Relaxed structures from a DFT study of a Ge dangling bond (backed by three Ge) near the interface of GeO2 on Ge(001)

They can include metastable forms and reference structures, such as a clean host or a free molecule. Learned potentials proposed many of the starting structures, and made any amorphous part.

A reaction's end (Ge124H7O63, net moment 1 μB), relaxed in HSE06:
194
Lattice="11.3532 0 0 0 11.3532 0 0.4811 -0.3806 28.5721" pbc="T T T"
O 8.152 2.035 0.004
O 5.021 4.848 0.142
O 5.862 0.511 0.616
O 8.601 8.247 0.812
O 3.162 2.848 0.869
H 11.172 5.461 1.068
Ge 2.055 7.467 1.234
Ge 9.786 9.485 1.319
Ge 7.234 1.365 1.357
Ge 3.888 9.299 1.423
Ge 1.97 1.681 1.492
Ge 4.287 4.048 1.535
Ge 10.198 4.386 1.547
Ge 7.459 7.141 1.66
Ge 0.218 8.403 2.644
Ge 2.949 5.677 2.733
Ge 8.644 11.208 2.675
Ge 0.185 2.787 2.788
Ge 5.92 2.8 2.846
Ge 5.752 8.431 2.825
Ge 3.057 11.227 2.769
Ge 8.742 5.618 3.032
Ge 10.087 1.291 4.113
Ge 4.497 1.296 4.198
Ge 1.566 4.242 4.202
Ge 4.4 6.969 4.245
Ge 1.521 9.889 4.159
Ge 7.209 9.89 4.182
Ge 7.264 4.19 4.323
Ge 10.228 7.069 4.266
Ge 8.713 2.714 5.612
Ge 3.027 2.769 5.551
Ge 2.968 8.451 5.582
Ge 8.69 8.48 5.574
Ge 0.116 11.273 5.605
Ge 5.867 -0.074 5.672
Ge 0.208 5.613 5.694
Ge 5.811 5.586 5.692
Ge 1.577 1.357 6.971
Ge 10.109 4.162 7.036
Ge 7.276 7.049 7.006
Ge 4.408 9.845 7.022
Ge 7.293 1.336 7.071
Ge 4.403 4.146 7.071
Ge 1.615 7.034 7.079
Ge 10.069 9.87 7.058
Ge 2.983 -0.067 8.398
Ge 0.185 2.752 8.442
Ge 8.672 5.605 8.409
Ge 5.846 8.438 8.441
Ge 8.68 -0.077 8.506
Ge 5.851 2.744 8.464
Ge 3.012 5.593 8.491
Ge 0.15 8.436 8.454
Ge 4.396 1.325 9.846
Ge 7.267 4.203 9.842
Ge 1.592 9.861 9.835
Ge 10.131 1.344 9.887
Ge 1.579 4.163 9.894
Ge 4.454 7.013 9.885
Ge 10.075 7.002 9.861
Ge 7.238 9.85 9.898
Ge 8.706 2.813 11.245
Ge 0.197 -0.105 11.278
Ge 5.772 -0.095 11.28
Ge 3.016 2.74 11.301
Ge 5.849 5.571 11.297
Ge 11.492 5.587 11.281
Ge 8.663 8.414 11.297
Ge 3.019 8.46 11.26
Ge 7.202 1.415 12.564
Ge 1.588 7.028 12.636
Ge 1.626 1.278 12.716
Ge 4.419 4.171 12.734
Ge 10.103 4.182 12.744
Ge 7.236 6.992 12.723
Ge 10.128 9.828 12.681
Ge 4.38 9.856 12.768
Ge 8.622 -0.014 13.879
Ge 5.847 2.733 14.132
Ge 11.569 2.705 14.08
Ge 2.961 5.618 14.085
Ge 5.781 8.387 14.141
Ge 11.581 8.404 14.122
Ge 8.676 5.622 14.157
Ge 2.986 -0.097 14.269
Ge 7.308 9.885 15.305
Ge 10.059 1.266 15.361
Ge 1.621 4.133 15.496
Ge 7.252 4.178 15.547
Ge 4.519 1.277 15.643
Ge 4.276 7.037 15.61
Ge 10.177 6.983 15.559
Ge 1.549 9.798 15.717
Ge 9.164 8.97 16.557
Ge 10.884 10.791 16.724
Ge 8.932 2.892 16.769
Ge 6.013 -0.218 16.904
Ge 3.334 3.041 16.909
Ge 11.337 5.274 16.889
Ge 5.636 5.461 16.868
O 10.077 4.108 17.292
Ge 2.947 8.415 17.255
O 4.484 4.263 17.5
H 6.899 0.632 17.811
H 0.571 5.63 18.234
O 6.411 6.391 18.17
O 8.399 8.85 18.162
O 8.437 2.143 18.3
O 10.803 0.168 18.354
O 2.562 2.44 18.383
Ge 4.697 9.712 18.388
O 2.074 7.442 18.527
O 10.665 7.518 19.284
O 3.958 11.033 19.295
O 6.743 3.862 19.571
Ge 9.188 8.408 19.646
O 5.499 8.69 19.599
O 1.095 9.738 19.643
Ge 6.366 7.186 19.725
Ge 0.944 8.006 19.747
Ge 8.237 2.967 19.814
Ge 11.078 10.791 19.904
Ge 2.627 2.927 20.053
O 9.643 3.919 20.157
O 3.863 4.126 20.295
O 1.131 3.717 20.433
O 7.961 7.463 20.421
O 9.719 9.843 20.498
Ge 5.518 4.375 20.721
Ge 3.969 0.187 20.947
O 5.662 6.1 20.915
O 11.523 0.688 20.995
O 2.884 1.538 21.068
O 8.023 1.864 21.147
Ge 10.973 3.861 21.274
O 5.59 0.657 21.378
O 1.211 7.594 21.417
O 10.882 5.417 22.001
O 3.496 10.209 21.956
Ge 6.574 1.877 22.123
O 5.894 3.488 22.179
O 10.741 2.741 22.581
O 5.668 8.373 22.579
Ge 11.259 1.084 22.67
Ge 0.423 6.705 22.708
Ge 4.419 9.446 23.217
O 10.058 0.011 23.273
O 10.472 7.511 23.592
O 1.29 0.978 23.729
O 3.413 2.824 23.658
O 1.743 6.184 23.718
O 7.726 6.395 23.676
Ge 6.133 7.131 23.748
O 6.965 1.49 23.759
O 4.706 6.083 23.932
H 3.961 3.5 24.067
O 3.255 8.536 24.151
O 5.044 10.752 24.193
Ge 3.184 6.822 24.483
Ge 2.117 2.218 24.64
Ge 9.253 6.694 24.578
Ge 6.564 0.068 24.675
O 7.945 10.355 24.665
Ge 9.542 -0.278 24.919
O 1.018 3.526 24.958
O 10.041 5.212 25.076
O 6.071 8.185 25.149
O 10.528 9.804 25.565
H 9.515 0.97 25.776
Ge 11.205 4.279 25.991
O 8.755 7.616 25.993
O 2.837 1.497 26.058
O 2.991 6.403 26.166
O 6.396 0.63 26.321
Ge 7.117 7.986 26.51
O 1.749 10.202 26.53
O 10.345 2.979 26.792
O 0.535 7.738 26.833
Ge 11.574 9.442 26.882
Ge 2.676 0.168 27.154
O 6.44 6.566 27.25
H 4.334 7.914 27.207
H 4.13 8.629 27.228
O 0.724 5.112 27.263
Ge 1.721 6.564 27.386
O 6.869 9.394 27.516
O 4.206 10.797 27.625
Ge 5.956 10.903 27.603
O 8.13 4.335 27.706
Ge 9.374 3.216 28.239
O 10.856 9.882 28.414
Ge 6.965 5.413 28.453
O 1.783 0.683 28.558

A reaction's end (Ge124H7O63, net moment 1 μB), relaxed in HSE06:
194
Lattice="11.3532 0 0 0 11.3532 0 0.4811 -0.3806 28.5721" pbc="T T T"
O 5.139 4.697 0.16
H 3.844 6.736 0.164
H 4.572 9.475 0.19
O 5.84 0.543 0.555
O 8.57 8.243 0.828
O 3.183 2.815 0.88
Ge 2.593 7.276 0.91
H 11.191 5.457 1.064
Ge 7.228 1.344 1.319
Ge 9.798 9.429 1.346
Ge 1.973 1.658 1.478
Ge 3.937 9.289 1.546
Ge 4.318 3.997 1.561
Ge 10.212 4.39 1.556
Ge 7.45 7.119 1.685
Ge 0.212 8.303 2.708
Ge 8.634 11.181 2.686
Ge 0.183 2.763 2.779
Ge 2.952 5.638 2.766
Ge 3.024 11.203 2.782
Ge 5.934 2.74 2.881
Ge 5.753 8.371 2.908
Ge 8.748 5.604 3.054
Ge 10.085 1.266 4.115
Ge 4.481 1.258 4.214
Ge 1.544 4.217 4.215
Ge 1.508 9.839 4.172
Ge 7.205 9.868 4.213
Ge 7.271 4.158 4.334
Ge 4.4 6.91 4.298
Ge 10.184 7.068 4.331
Ge 3.017 2.747 5.566
Ge 8.718 2.688 5.63
Ge 2.966 8.419 5.61
Ge 8.651 8.467 5.639
Ge 0.112 11.245 5.615
Ge 5.816 5.538 5.727
Ge 0.186 5.593 5.716
Ge 5.853 11.254 5.698
Ge 1.567 1.334 6.985
Ge 7.252 7.02 7.05
Ge 4.402 9.816 7.048
Ge 7.29 1.312 7.084
Ge 4.397 4.11 7.093
Ge 10.105 4.134 7.061
Ge 1.606 7.005 7.099
Ge 10.068 9.851 7.08
Ge 2.977 -0.087 8.412
Ge 8.669 5.582 8.432
Ge 8.677 -0.094 8.525
Ge 0.182 2.728 8.464
Ge 5.848 2.716 8.485
Ge 3.009 5.568 8.508
Ge 0.147 8.413 8.473
Ge 5.83 8.413 8.477
Ge 1.588 9.843 9.848
Ge 4.391 1.301 9.862
Ge 10.125 1.326 9.907
Ge 1.576 4.141 9.91
Ge 7.261 4.182 9.858
Ge 4.44 6.991 9.911
Ge 10.072 6.982 9.877
Ge 7.236 9.831 9.914
Ge 0.195 -0.122 11.292
Ge 5.771 -0.113 11.295
Ge 3.015 2.721 11.315
Ge 8.701 2.798 11.262
Ge 5.845 5.553 11.312
Ge 11.491 5.57 11.293
Ge 3.012 8.446 11.277
Ge 8.661 8.396 11.311
Ge 7.196 1.402 12.576
Ge 1.58 7.015 12.646
Ge 1.623 1.262 12.728
Ge 4.416 4.157 12.745
Ge 7.234 6.976 12.733
Ge 10.127 9.812 12.691
Ge 10.1 4.169 12.755
Ge 4.377 9.841 12.779
Ge 8.622 -0.027 13.881
Ge 5.844 2.724 14.143
Ge 11.567 2.692 14.087
Ge 2.959 5.611 14.088
Ge 5.779 8.373 14.148
Ge 11.578 8.39 14.132
Ge 8.677 5.612 14.165
Ge 2.987 -0.11 14.279
Ge 7.311 9.87 15.303
Ge 10.056 1.254 15.364
Ge 1.621 4.126 15.495
Ge 7.252 4.172 15.554
Ge 4.271 7.028 15.613
Ge 10.177 6.971 15.569
Ge 4.517 1.27 15.651
Ge 1.549 9.783 15.722
Ge 9.166 8.96 16.558
Ge 10.886 10.779 16.719
Ge 8.93 2.882 16.769
Ge 6.023 -0.223 16.893
Ge 3.332 3.041 16.908
Ge 11.341 5.263 16.894
Ge 5.637 5.462 16.87
O 10.081 4.094 17.286
Ge 2.947 8.405 17.262
O 4.493 4.254 17.496
H 6.91 0.621 17.806
H 0.572 5.612 18.242
O 6.393 6.424 18.161
O 8.405 8.852 18.164
O 10.809 0.158 18.346
O 8.433 2.154 18.308
O 2.531 2.475 18.379
Ge 4.697 9.725 18.373
O 2.08 7.424 18.533
O 3.968 11.082 19.243
O 10.664 7.507 19.287
O 6.754 3.909 19.561
Ge 9.194 8.409 19.648
O 5.506 8.727 19.599
O 1.104 9.72 19.632
Ge 6.364 7.217 19.719
Ge 0.946 7.99 19.749
Ge 8.244 3.006 19.808
Ge 11.094 10.783 19.895
Ge 2.623 2.967 20.046
O 9.656 3.953 20.145
O 3.863 4.165 20.267
O 7.96 7.471 20.419
O 1.137 3.754 20.46
O 9.735 9.841 20.497
Ge 5.515 4.413 20.704
Ge 3.988 0.234 20.897
O 5.649 6.137 20.905
O 11.557 0.682 20.973
O 2.901 1.577 21.052
O 8.034 1.913 21.146
O 5.607 0.707 21.328
Ge 10.966 3.868 21.285
O 1.205 7.573 21.419
O 3.528 10.236 21.88
Ge 6.574 1.923 22.103
O 10.871 5.403 22.055
O 5.887 3.53 22.162
Ge 11.286 1.073 22.648
O 10.713 2.712 22.555
O 5.707 8.416 22.567
Ge 0.407 6.715 22.724
Ge 4.44 9.493 23.158
O 10.13 -0.044 23.259
O 10.449 7.529 23.593
O 1.334 0.999 23.682
O 6.964 1.54 23.738
O 3.437 2.858 23.657
O 7.709 6.403 23.663
Ge 6.122 7.153 23.73
O 1.717 6.234 23.77
O 4.676 6.126 23.879
H 3.95 3.566 24.055
O 3.239 8.604 24.051
O 5.046 10.8 24.142
Ge 3.185 6.91 24.452
Ge 6.566 0.108 24.635
Ge 2.12 2.249 24.61
Ge 9.234 6.695 24.57
O 7.933 10.382 24.581
Ge 9.528 -0.271 24.886
O 0.99 3.54 24.888
O 10.031 5.22 25.074
O 6.021 8.163 25.162
O 10.429 9.807 25.636
H 9.493 1.009 25.696
Ge 11.223 4.301 25.965
O 8.721 7.597 25.988
O 2.789 1.545 26.058
O 3.048 6.652 26.166
O 6.422 0.661 26.284
Ge 7.089 7.972 26.509
O 1.676 10.243 26.478
O 10.396 3.001 26.804
O 0.475 7.764 26.899
Ge 11.53 9.472 26.913
Ge 2.662 0.17 27.1
O 0.811 5.137 27.185
Ge 1.736 6.632 27.348
O 6.421 6.573 27.299
O 6.904 9.438 27.438
O 4.202 10.779 27.456
Ge 5.943 10.918 27.541
O 8.204 4.394 27.687
Ge 9.402 3.234 28.237
O 1.81 0.648 28.545
Ge 6.99 5.395 28.464
O 10.857 9.892 28.473
O 8.632 1.682 28.568
